Relaxed structures from a DFT study of a regular Zn-O bond near the interface of amorphous Al2O3 on amorphous InGaZn4O7

They can include metastable forms and reference structures, such as a clean host or a free molecule. Learned potentials proposed many of the starting structures, and made any amorphous part.

A reaction's end (Al52Ga11H2In11O155Zn44), relaxed in r2SCAN:
275
Lattice="11 0 0 0 11 0 0 0 25.5228" pbc="T T T"
Al 3.619 1.347 0.041
H 4.461 6.486 0.033
Zn 3.522 4.388 0.088
Zn 0.562 1.337 0.215
O 5.514 3.916 0.176
O 8.542 7.735 0.167
Al 10.675 4.574 0.355
Zn 10.496 7.894 0.433
Zn 5.097 8.647 0.414
Ga 6.646 0.497 0.516
Zn 2.189 6.987 0.467
O 7.001 9.724 0.585
In 7.545 5.807 0.664
O 3.207 8.864 0.82
Zn 8.613 2.313 1.424
O 2.924 5.561 1.512
O 6.03 7.194 1.502
O 3.948 1.871 1.7
O 10.42 1.56 1.836
O 6.872 1.371 2.12
O 7.753 3.997 2.07
O 10.823 4.462 2.15
O 0.87 7.603 2.096
In 7.752 8.449 2.134
In 5.694 3.198 2.279
Zn 4.428 6.507 2.406
Zn 1.309 5.684 2.636
O 8.747 6.619 2.584
Zn 2.357 8.911 2.656
Zn 10.724 10.902 2.81
O 9.537 9.378 2.955
O 1.67 10.693 3.042
Ga 3.05 0.959 3.058
Zn 0.328 2.771 3.179
O 4.866 4.874 3.339
Zn 10.466 7.681 3.53
In 8.948 4.822 3.648
O 3.788 7.908 3.639
O 6.95 9.591 3.658
O 2.161 2.44 3.808
O 4.404 10.984 3.82
Zn 6.314 0.623 3.852
O 5.492 2.509 4.387
Zn 5.265 8.954 4.448
O 1.937 5.465 4.485
Ga 8.648 10.023 4.607
O 10.2 3.362 4.719
In 3.419 3.85 4.683
O 10.285 0.171 4.8
Zn 5.738 5.755 4.843
O 0.916 8.375 4.843
O 9.955 6.296 5.071
Zn 2.597 7.303 5.093
Zn 1.01 10.319 5.25
O 7.563 5.017 5.276
O 7.672 0.446 5.359
O 6.355 7.387 5.576
Zn 4.311 0.539 5.695
In 0.37 4.814 5.784
O 8.924 8.641 5.795
Zn 9.442 1.583 5.917
Ga 8.131 6.863 5.922
O 4.651 4.662 6.106
O 2.458 0.252 6.176
In 6.46 3.242 6.179
O 5.065 9.766 6.21
In 10.753 7.942 6.605
O 1.849 3.581 6.668
O 3.272 7.731 6.841
Zn 6.653 10.803 6.913
O 5.412 1.466 7.041
Zn 1.544 1.653 7.03
O 8.217 2.48 7.142
Zn 5.371 8.161 7.253
O 0.591 6.169 7.449
O 0.784 9.519 7.426
Zn 2.853 9.61 7.396
O 10.727 1.494 7.592
O 8.751 6.897 7.741
Zn 4.696 5.121 7.988
O 6.265 4.044 8.211
Zn 2.366 6.796 8.233
O 6.769 9.613 8.426
Zn 9.725 2.877 8.541
Ga 1.997 3.839 8.53
O 5.607 6.763 8.542
Zn 4.256 1.189 8.575
Zn 0.068 10.846 8.628
Zn 7.011 2.351 8.783
O 2.585 2.121 8.894
Zn 7.314 5.63 8.852
O 3.868 10.304 8.92
Zn 10.259 5.731 8.954
O 3.133 5.129 9.138
In 8.362 8.512 9.166
O 8.809 4.479 9.34
O 0.414 4.01 9.416
O 9.538 10.148 9.683
O 5.709 1.397 9.931
O 2.366 7.738 9.855
O 8.578 2.049 10.065
Zn 5.71 10.232 10.07
O 1.18 10.974 10.248
O 10.436 7.161 10.251
O 7.538 7.077 10.429
Zn 5.532 7.282 10.399
In 2.858 9.615 10.685
Ga 8.577 0.379 10.812
In 2.155 1.703 10.978
Ga 8.436 3.687 11.1
Ga 1.082 7.273 11.053
Zn 3.474 5.117 11.223
O 4.777 8.848 11.246
O 6.614 3.914 11.336
O 7.201 10.349 11.33
Ga 5.423 2.483 11.379
Zn 0.421 4.407 11.375
Zn 10.8 9.994 11.404
O 3.719 3.195 11.518
Zn 8.987 6.953 11.741
O 3.495 0.32 11.808
O 9.618 4.946 11.836
O 4.946 6.145 11.945
O 1.708 5.78 12.041
O 1.202 8.82 12.042
O 9.787 0.431 12.182
O 0.733 2.67 12.157
O 9.41 8.654 12.646
Zn 6.48 5.31 12.763
O 8.459 2.648 12.87
Zn 4.743 7.85 12.979
Zn 7.75 9.585 13.014
O 5.645 1.629 13.114
Ga 10.188 1.992 13.127
Al 4.131 0.539 13.409
O 8.01 6.237 13.602
Zn 0.021 8.59 13.687
Zn 9.674 5.285 13.789
O 3.016 7.536 13.869
Zn 4.311 3.273 14.033
Al 2.008 6.077 14.015
Ga 7.116 2.427 14.101
Zn 1.578 2.69 14.14
O 6.35 8.328 14.094
O 2.723 4.432 14.217
O 0.223 6.673 14.22
O 3.202 1.668 14.284
O 6.187 4.077 14.32
O 4.236 9.988 14.323
O 0.209 1.25 14.411
O 10.525 3.728 14.386
O 7.216 10.646 14.591
O 1.246 9.628 14.829
Al 2.866 8.925 14.932
Al 7.579 7.317 14.962
Al 5.796 9.765 15.241
Al 0.373 0 15.549
O 7.803 1.896 15.751
O 9.055 7.822 15.836
O 9.718 10.421 15.946
Al 8.135 0.188 15.964
Al 5.895 4.779 16.042
O 4.345 5.695 15.995
O 1.825 6.015 15.981
Al 0.186 6.715 16.048
O 4.588 3.249 16.137
Al 10.756 3.77 16.106
Al 2.964 4.434 16.133
O 6.822 6.376 16.22
O 1.492 3.255 16.25
O 5.326 0.163 16.543
O 10.106 5.417 16.581
O 3.193 8.423 16.581
O 6.381 8.907 16.686
O 7.393 4.156 16.972
Al 9.734 8.968 16.963
O 0.907 0.532 17.058
Al 4.832 1.787 17.087
O 0.337 8.197 17.062
O 9.848 2.86 17.241
Al 3.503 6.493 17.39
Al 1.614 1.998 17.525
Al 7.956 2.53 17.517
Al 8.542 5.375 17.527
O 7.739 0.029 17.714
Al 6.419 7.463 17.782
Al 1.929 8.662 17.821
O 3.285 1.538 17.932
O 3.065 4.723 17.922
Al 6.082 10.254 17.965
O 6.16 2.331 18.19
O 5.02 6.559 18.417
O 7.779 6.607 18.56
O 2.417 7.2 18.614
O 9.478 9.437 18.663
O 2.222 10.043 18.837
O 1.089 2.938 18.922
O 8.775 1.908 19.099
Al 10.191 3.078 19.099
O 9.169 4.583 19.084
O 5.979 8.826 19.06
Al 8.939 0.146 19.236
O 5.091 0.133 19.325
Al 3.331 0.352 19.25
Al 2.505 4.183 19.481
Al 5.742 3.086 19.71
O 6.452 4.683 20.041
O 3.943 3.091 20.102
O 1.125 5.298 20.065
Al 8.181 5.63 20.144
Al 5.189 5.924 20.055
O 0.729 8.413 20.14
Al 10.003 8.51 20.059
O 10.68 0.255 20.265
Al 2.014 6.964 20.321
Al 1.189 10.144 20.422
O 9.341 6.997 20.46
O 3.565 5.569 20.614
Al 5.038 8.641 20.551
O 7.761 10.795 20.559
O 2.454 0.422 20.795
Al 6.109 0.331 20.858
O 10.518 3.034 20.94
O 3.307 8.341 20.96
O 5.917 2.058 21.142
O 5.876 7.154 21.15
Al 0.553 4.369 21.421
O 9.539 9.188 21.65
Al 10.739 1.435 21.668
O 5.308 9.968 21.663
Al 4.273 2.615 21.842
O 2.172 3.763 22.031
O 8.376 5.547 22.019
O 1.829 6.647 22.135
Al 9.046 7.292 22.188
Al 8.409 10.472 22.234
O 0.968 10.051 22.366
O 9.234 1.121 22.528
Al 3.274 5.319 22.479
Al 2.353 0.315 22.589
Al 2.965 8.072 22.735
O 3.969 1.139 22.777
O 4.71 4.074 22.805
O 1.066 1.614 22.933
O 6.841 0.307 23.008
O 10.781 4.808 22.972
Al 6.001 7.214 23.037
O 7.643 7.954 22.981
O 4.227 6.825 23.069
Al 8.945 4.581 23.345
O 10.449 7.485 23.284
O 7.545 3.371 23.398
Al 10.624 9.303 23.378
Al 5.075 10.549 23.392
O 3.267 9.834 23.492
Al 7.9 1.652 23.556
Al 0.841 6.35 23.676
Al 1.645 3.265 23.769
O 8.971 9.937 23.907
Al 6.031 4.213 23.998
O 2.281 5.085 24.077
O 5.757 8.839 24.106
O 6.556 5.874 24.17
O 1.985 7.834 24.255
Al 7.693 8.881 24.554
O 3.028 2.74 24.756
H 4.26 6.603 24.83
Al 2.135 9.554 25.023
O 5.048 0.403 25.091
O 0.404 3.162 25.116
O 9.065 4.725 25.133
O 0.31 9.51 25.09
O 8.019 1.473 25.284
O 0.336 6.139 25.438
O 2.172 0.32 25.488

A reaction's end (Al52Ga11H2In11O155Zn44), relaxed in r2SCAN:
275
Lattice="11 0 0 0 11 0 0 0 25.5228" pbc="T T T"
Al 3.62 1.288 0.022
O 8.601 7.771 0.192
Zn 0.564 1.38 0.288
Al 10.628 4.615 0.323
Zn 5.092 8.655 0.389
Ga 6.661 0.497 0.492
Zn 10.601 7.886 0.489
O 7.014 9.725 0.571
In 7.595 5.872 0.662
O 3.239 8.852 0.791
Zn 2.627 3.629 1.133
Zn 8.594 2.3 1.414
O 5.964 7.186 1.415
O 2.907 5.494 1.478
O 3.929 1.913 1.715
O 10.336 1.533 1.835
H 1.518 2.678 1.792
O 7.712 3.987 2.003
O 6.869 1.33 2.113
O 10.718 4.564 2.123
In 7.737 8.467 2.134
O 0.75 7.677 2.171
In 5.755 3.155 2.366
Zn 4.417 6.481 2.367
Zn 1.241 5.839 2.548
Zn 2.35 8.851 2.548
O 8.553 6.584 2.577
Zn 10.701 10.909 2.808
O 9.514 9.379 2.985
O 1.675 10.662 3.037
Ga 3.048 0.947 3.119
Zn 0.395 2.816 3.12
O 4.825 4.829 3.314
In 8.953 4.809 3.599
Zn 10.464 7.747 3.646
O 3.772 7.878 3.611
O 6.939 9.587 3.67
O 4.418 10.98 3.833
Zn 6.339 0.596 3.88
O 2.228 2.318 4.083
O 5.627 2.481 4.396
O 1.911 5.473 4.417
Zn 5.255 8.919 4.428
Ga 8.655 10.017 4.626
O 10.251 3.362 4.66
O 10.315 0.154 4.811
In 3.377 3.875 4.763
Zn 5.766 5.711 4.799
O 0.922 8.384 4.943
O 9.932 6.303 5.021
Zn 2.596 7.304 5.087
Zn 1.081 10.332 5.13
O 7.583 4.977 5.253
O 7.705 0.431 5.389
O 6.365 7.346 5.548
Zn 4.298 0.468 5.731
In 0.361 4.836 5.745
O 8.934 8.629 5.802
Zn 9.472 1.56 5.927
Ga 8.143 6.843 5.899
O 4.684 4.66 6.102
O 2.446 0.165 6.228
In 6.501 3.22 6.189
O 5.116 9.728 6.194
O 1.849 3.61 6.666
In 10.743 7.971 6.684
O 3.279 7.708 6.844
Zn 6.668 10.783 6.927
O 5.412 1.443 7.032
Zn 1.565 1.664 6.952
O 8.253 2.467 7.157
Zn 5.359 8.123 7.23
O 0.584 6.152 7.433
Zn 2.794 9.561 7.469
O 10.766 1.496 7.587
O 0.793 9.42 7.643
O 8.76 6.89 7.73
Zn 4.708 5.106 7.991
O 6.281 4.03 8.207
Zn 2.356 6.784 8.238
Zn 9.748 2.869 8.55
Ga 1.997 3.825 8.53
O 5.619 6.751 8.538
O 6.788 9.616 8.45
Zn 4.262 1.175 8.574
Zn 0.079 10.877 8.657
Zn 7.032 2.344 8.794
Zn 7.323 5.628 8.85
O 2.594 2.114 8.884
Zn 10.265 5.718 8.949
O 3.878 10.29 8.931
O 3.138 5.116 9.13
In 8.381 8.51 9.169
O 8.812 4.475 9.342
O 0.418 4.001 9.423
O 9.536 10.159 9.706
O 5.716 1.4 9.928
O 2.411 7.707 9.878
O 8.596 2.048 10.076
Zn 5.718 10.228 10.079
O 10.444 7.156 10.238
O 1.192 10.988 10.278
O 7.544 7.078 10.425
Zn 5.535 7.287 10.392
In 2.865 9.611 10.697
Ga 8.574 0.381 10.835
In 2.175 1.711 10.981
Ga 1.087 7.271 11.044
Ga 8.443 3.688 11.101
Zn 3.477 5.124 11.212
O 6.62 3.913 11.335
O 4.786 8.845 11.256
Ga 5.43 2.48 11.378
Zn 0.425 4.404 11.381
Zn 10.807 10.006 11.409
O 7.186 10.376 11.363
O 3.729 3.2 11.523
Zn 8.992 6.95 11.736
O 3.515 0.323 11.81
O 9.622 4.951 11.835
O 4.95 6.144 11.939
O 1.708 5.778 12.043
O 1.2 8.816 12.035
O 9.786 0.427 12.206
O 0.742 2.669 12.162
O 9.403 8.648 12.644
Zn 6.481 5.311 12.758
O 8.465 2.655 12.874
Zn 4.745 7.843 12.981
Zn 7.748 9.58 13.024
O 5.652 1.635 13.12
Ga 10.194 1.996 13.131
Al 4.141 0.539 13.414
O 8.007 6.234 13.605
Zn 0.016 8.587 13.679
Zn 9.672 5.288 13.789
O 3.015 7.537 13.867
Zn 4.316 3.276 14.025
Al 2.005 6.08 14.005
Ga 7.12 2.436 14.102
Zn 1.587 2.692 14.137
O 6.343 8.318 14.11
O 2.732 4.439 14.213
O 0.219 6.675 14.217
O 3.21 1.67 14.287
O 6.189 4.084 14.321
O 4.234 9.988 14.329
O 0.215 1.259 14.419
O 10.528 3.733 14.383
O 7.212 10.633 14.603
O 1.242 9.625 14.821
Al 2.863 8.925 14.931
Al 7.579 7.311 14.966
Al 5.789 9.759 15.252
Al 0.372 10.997 15.542
O 7.797 1.895 15.753
O 9.05 7.828 15.835
O 9.716 10.427 15.945
Al 8.132 0.189 15.966
Al 5.896 4.778 16.044
O 4.357 5.711 15.995
O 1.825 6.018 15.971
Al 0.186 6.716 16.045
O 4.59 3.257 16.139
Al 10.755 3.772 16.103
Al 2.969 4.447 16.121
O 1.495 3.26 16.242
O 6.846 6.369 16.241
O 5.326 0.164 16.546
O 10.101 5.42 16.579
O 3.186 8.427 16.583
O 6.354 8.899 16.704
O 7.387 4.148 16.974
Al 9.734 8.972 16.959
O 0.916 0.517 17.052
Al 4.831 1.789 17.086
O 0.334 8.199 17.06
O 9.85 2.853 17.232
Al 3.508 6.509 17.388
Al 1.614 1.991 17.505
Al 7.952 2.529 17.521
Al 8.526 5.382 17.516
O 7.734 0.023 17.714
Al 6.42 7.465 17.802
Al 1.922 8.669 17.825
O 3.281 1.537 17.926
O 3.067 4.742 17.904
Al 6.076 10.251 17.973
O 6.152 2.332 18.201
O 5.016 6.572 18.436
O 7.777 6.605 18.577
O 2.412 7.204 18.613
O 9.471 9.431 18.66
O 2.216 10.047 18.847
O 1.089 2.935 18.901
O 8.777 1.904 19.093
Al 10.191 3.069 19.089
O 9.162 4.57 19.074
O 5.998 8.828 19.091
Al 8.934 0.142 19.233
O 5.078 0.129 19.318
Al 3.322 0.358 19.253
Al 2.49 4.176 19.435
Al 5.71 3.099 19.712
O 6.436 4.689 20.047
Al 9.999 8.493 20.048
O 3.905 3.109 20.069
O 1.145 5.275 20.064
Al 8.185 5.618 20.138
Al 5.187 5.942 20.08
O 0.726 8.418 20.14
O 10.676 0.253 20.261
Al 2.022 6.962 20.32
Al 1.18 10.149 20.424
O 9.368 6.966 20.459
O 7.739 10.825 20.548
O 3.565 5.596 20.636
Al 5.039 8.654 20.573
O 2.458 0.427 20.814
Al 6.088 0.353 20.851
O 10.54 3.014 20.932
O 3.309 8.347 20.97
O 5.838 2.064 21.145
O 5.838 7.165 21.213
Al 0.587 4.335 21.414
O 9.47 9.172 21.616
Al 10.756 1.422 21.68
O 5.276 10.006 21.663
Al 4.173 2.638 21.824
O 8.317 5.565 22.01
O 2.216 3.725 22.051
O 1.811 6.67 22.117
Al 9.009 7.31 22.17
Al 8.398 10.489 22.212
O 0.924 10.078 22.363
O 9.239 1.117 22.515
Al 3.281 5.34 22.491
Al 2.33 0.315 22.617
Al 2.95 8.082 22.734
O 4.705 4.09 22.76
O 3.911 1.196 22.855
O 10.758 4.839 22.906
O 6.83 0.325 22.996
O 1.072 1.633 22.965
Al 5.956 7.215 23.112
O 7.628 7.893 23.053
O 4.183 6.829 23.189
O 7.586 3.369 23.309
Al 8.962 4.583 23.286
O 10.416 7.511 23.257
Al 10.61 9.316 23.401
Al 5.068 10.545 23.396
Al 7.906 1.655 23.536
O 3.244 9.839 23.488
Al 0.758 6.362 23.615
Al 1.703 3.291 23.809
Al 6.076 4.197 23.869
O 8.958 9.949 23.882
O 2.218 5.11 24.02
O 5.748 8.864 24.091
O 1.96 7.834 24.244
O 6.473 5.846 24.257
Al 7.723 8.879 24.568
O 3.072 2.824 24.908
Al 2.123 9.511 25.049
O 5.046 0.366 25.106
O 0.411 3.212 25.098
O 9.041 4.746 25.07
O 0.306 9.515 25.09
O 8.015 1.486 25.258
H 4.614 3.429 25.287
O 0.351 6.14 25.407
Zn 2.614 6.477 25.428
O 2.158 0.317 25.483
O 5.577 3.529 25.489

A reaction's end (Al52Ga11H2In11O155Zn44), relaxed in r2SCAN:
275
Lattice="11 0 0 0 11 0 0 0 25.5228" pbc="T T T"
Al 3.617 1.346 0.042
H 4.458 6.487 0.034
Zn 3.519 4.388 0.089
Zn 0.56 1.336 0.216
O 5.512 3.915 0.177
O 8.54 7.734 0.169
Al 10.673 4.573 0.356
Zn 10.494 7.893 0.434
Zn 5.095 8.646 0.415
Ga 6.644 0.496 0.518
Zn 2.187 6.986 0.468
O 6.999 9.723 0.586
In 7.543 5.806 0.665
O 3.205 8.863 0.821
Zn 8.612 2.312 1.426
O 2.921 5.56 1.513
O 6.028 7.194 1.504
O 3.946 1.87 1.701
O 10.419 1.559 1.837
O 6.87 1.371 2.121
O 7.751 3.997 2.071
O 0.868 7.602 2.098
In 7.75 8.448 2.135
O 10.821 4.461 2.151
In 5.692 3.197 2.279
Zn 4.426 6.507 2.408
Zn 1.307 5.683 2.637
O 8.745 6.619 2.586
Zn 2.355 8.91 2.657
Zn 10.722 10.901 2.811
O 9.536 9.377 2.956
O 1.668 10.692 3.043
Ga 3.048 0.957 3.059
Zn 0.326 2.769 3.181
O 4.864 4.873 3.34
Zn 10.464 7.68 3.531
In 8.946 4.821 3.648
O 3.786 7.908 3.64
O 6.948 9.59 3.659
O 2.159 2.439 3.81
O 4.402 10.984 3.822
Zn 6.311 0.623 3.854
O 5.492 2.51 4.386
Zn 5.264 8.953 4.449
O 1.935 5.464 4.487
Ga 8.646 10.022 4.608
O 10.198 3.361 4.72
In 3.418 3.849 4.684
O 10.282 0.171 4.801
Zn 5.736 5.754 4.844
O 0.914 8.373 4.844
O 9.954 6.294 5.072
Zn 2.595 7.302 5.094
O 7.561 5.016 5.277
Zn 1.006 10.317 5.254
O 7.67 0.446 5.361
O 6.353 7.386 5.577
Zn 4.308 0.535 5.698
In 0.368 4.813 5.785
O 8.922 8.639 5.795
Zn 9.441 1.583 5.918
Ga 8.128 6.862 5.922
O 4.649 4.661 6.107
O 2.455 0.25 6.178
In 6.459 3.24 6.18
O 5.065 9.764 6.211
In 10.75 7.94 6.607
O 1.847 3.581 6.67
O 3.269 7.732 6.843
Zn 6.651 10.802 6.915
O 5.409 1.465 7.041
Zn 1.542 1.653 7.031
O 8.215 2.479 7.144
Zn 5.369 8.16 7.255
O 0.59 6.168 7.45
O 0.779 9.519 7.426
Zn 2.848 9.609 7.401
O 10.725 1.494 7.593
O 8.749 6.897 7.741
Zn 4.694 5.119 7.989
O 6.264 4.043 8.211
Zn 2.365 6.794 8.234
O 6.768 9.612 8.428
Zn 9.723 2.877 8.543
Ga 1.995 3.837 8.531
O 5.605 6.761 8.543
Zn 4.254 1.188 8.577
Zn 0.065 10.847 8.63
Zn 7.01 2.351 8.785
O 2.583 2.12 8.895
Zn 7.312 5.63 8.853
O 3.866 10.303 8.922
Zn 10.257 5.731 8.955
O 3.131 5.128 9.139
In 8.362 8.511 9.168
O 8.806 4.478 9.342
O 0.412 4.01 9.418
O 9.535 10.148 9.685
O 5.707 1.397 9.931
O 2.362 7.738 9.854
O 8.577 2.049 10.066
Zn 5.708 10.231 10.071
O 1.178 10.973 10.248
O 10.433 7.161 10.251
O 7.536 7.076 10.429
Zn 5.531 7.281 10.4
In 2.857 9.614 10.687
Ga 8.575 0.38 10.815
In 2.152 1.703 10.98
Ga 8.434 3.687 11.101
Ga 1.079 7.273 11.054
Zn 3.472 5.116 11.225
O 4.775 8.847 11.247
O 6.612 3.914 11.337
O 7.199 10.35 11.333
Ga 5.421 2.483 11.38
Zn 0.419 4.406 11.377
Zn 10.799 9.994 11.406
O 3.717 3.194 11.518
Zn 8.984 6.953 11.742
O 3.493 0.32 11.81
O 9.616 4.946 11.837
O 4.944 6.144 11.946
O 1.706 5.78 12.042
O 1.2 8.82 12.043
O 9.786 0.431 12.184
O 0.732 2.67 12.159
O 9.408 8.654 12.646
Zn 6.478 5.31 12.764
O 8.457 2.647 12.871
Zn 4.741 7.849 12.98
Zn 7.748 9.585 13.016
O 5.643 1.628 13.116
Ga 10.187 1.993 13.129
Al 4.129 0.538 13.41
O 8.008 6.237 13.603
Zn 0.018 8.589 13.689
Zn 9.672 5.286 13.791
O 3.014 7.535 13.87
Zn 4.309 3.272 14.035
Al 2.007 6.077 14.016
Ga 7.114 2.426 14.102
Zn 1.577 2.69 14.141
O 6.348 8.328 14.095
O 2.721 4.432 14.218
O 0.222 6.673 14.222
O 3.2 1.668 14.285
O 6.185 4.076 14.321
O 4.233 9.988 14.324
O 0.207 1.251 14.413
O 10.523 3.728 14.386
O 7.213 10.645 14.593
O 1.244 9.628 14.829
Al 2.864 8.924 14.933
Al 7.576 7.317 14.964
Al 5.793 9.765 15.242
Al 0.372 0 15.55
O 7.801 1.895 15.752
O 9.05 7.824 15.837
O 9.716 10.422 15.947
Al 8.133 0.187 15.965
Al 5.894 4.778 16.043
O 4.344 5.695 15.996
O 1.825 6.014 15.983
O 4.586 3.249 16.138
Al 10.753 3.769 16.106
Al 2.963 4.434 16.135
Al 0.187 6.714 16.05
O 6.821 6.375 16.222
O 1.49 3.255 16.251
O 5.324 0.163 16.544
O 10.104 5.417 16.581
O 3.19 8.422 16.581
O 6.375 8.905 16.687
O 7.391 4.155 16.973
Al 9.733 8.967 16.964
O 0.906 0.531 17.059
Al 4.83 1.787 17.088
O 0.335 8.197 17.063
O 9.846 2.859 17.241
Al 3.501 6.493 17.391
Al 1.613 1.997 17.526
Al 7.954 2.53 17.518
Al 8.54 5.375 17.528
O 7.736 0.026 17.715
Al 6.417 7.462 17.783
Al 1.927 8.662 17.822
O 3.283 1.537 17.933
O 3.064 4.723 17.924
Al 6.079 10.252 17.965
O 6.158 2.33 18.191
O 5.018 6.559 18.419
O 7.777 6.606 18.562
O 2.415 7.199 18.615
O 9.477 9.436 18.664
O 2.22 10.042 18.838
O 1.087 2.937 18.924
O 8.774 1.906 19.1
Al 10.189 3.076 19.1
O 9.167 4.582 19.085
O 5.979 8.825 19.063
Al 8.937 0.144 19.237
O 5.088 0.131 19.326
Al 3.329 0.351 19.251
Al 2.503 4.182 19.482
Al 5.74 3.085 19.711
O 6.45 4.682 20.043
O 3.941 3.09 20.103
O 1.123 5.297 20.066
Al 8.179 5.628 20.145
Al 5.187 5.923 20.057
O 0.728 8.412 20.142
Al 10.002 8.509 20.06
O 10.678 0.254 20.266
Al 2.012 6.963 20.322
Al 1.187 10.143 20.423
O 9.341 6.995 20.462
O 3.563 5.568 20.615
Al 5.037 8.64 20.553
O 7.76 10.795 20.56
O 2.452 0.421 20.797
Al 6.107 0.33 20.858
O 10.516 3.033 20.941
O 3.305 8.34 20.962
O 5.915 2.056 21.143
O 5.874 7.153 21.152
Al 0.551 4.368 21.422
Al 10.738 1.435 21.669
O 9.537 9.187 21.651
O 5.306 9.968 21.664
Al 4.271 2.614 21.843
O 2.17 3.762 22.033
O 8.373 5.546 22.02
O 1.827 6.646 22.137
Al 9.045 7.291 22.189
Al 8.408 10.472 22.235
O 0.967 10.05 22.368
O 9.232 1.12 22.529
Al 3.272 5.318 22.48
Al 2.351 0.314 22.591
Al 2.963 8.072 22.736
O 3.967 1.138 22.779
O 4.708 4.073 22.807
O 1.064 1.613 22.934
O 6.839 0.306 23.009
O 10.779 4.807 22.973
Al 6 7.213 23.038
O 7.641 7.953 22.983
O 4.225 6.823 23.07
Al 8.943 4.58 23.346
O 10.447 7.484 23.286
O 7.543 3.37 23.4
Al 10.622 9.302 23.379
Al 5.074 10.548 23.393
O 3.265 9.833 23.494
Al 7.898 1.651 23.557
Al 0.838 6.349 23.677
Al 1.643 3.264 23.771
O 8.969 9.936 23.908
Al 6.029 4.212 23.999
O 2.279 5.084 24.079
O 5.755 8.838 24.107
O 6.554 5.873 24.171
O 1.983 7.834 24.256
Al 7.691 8.88 24.554
O 3.026 2.739 24.758
H 4.259 6.603 24.83
Al 2.133 9.553 25.024
O 5.047 0.402 25.093
O 0.401 3.161 25.117
O 9.063 4.724 25.134
O 0.308 9.509 25.091
O 8.017 1.472 25.285
O 0.335 6.138 25.439
O 2.17 0.319 25.49
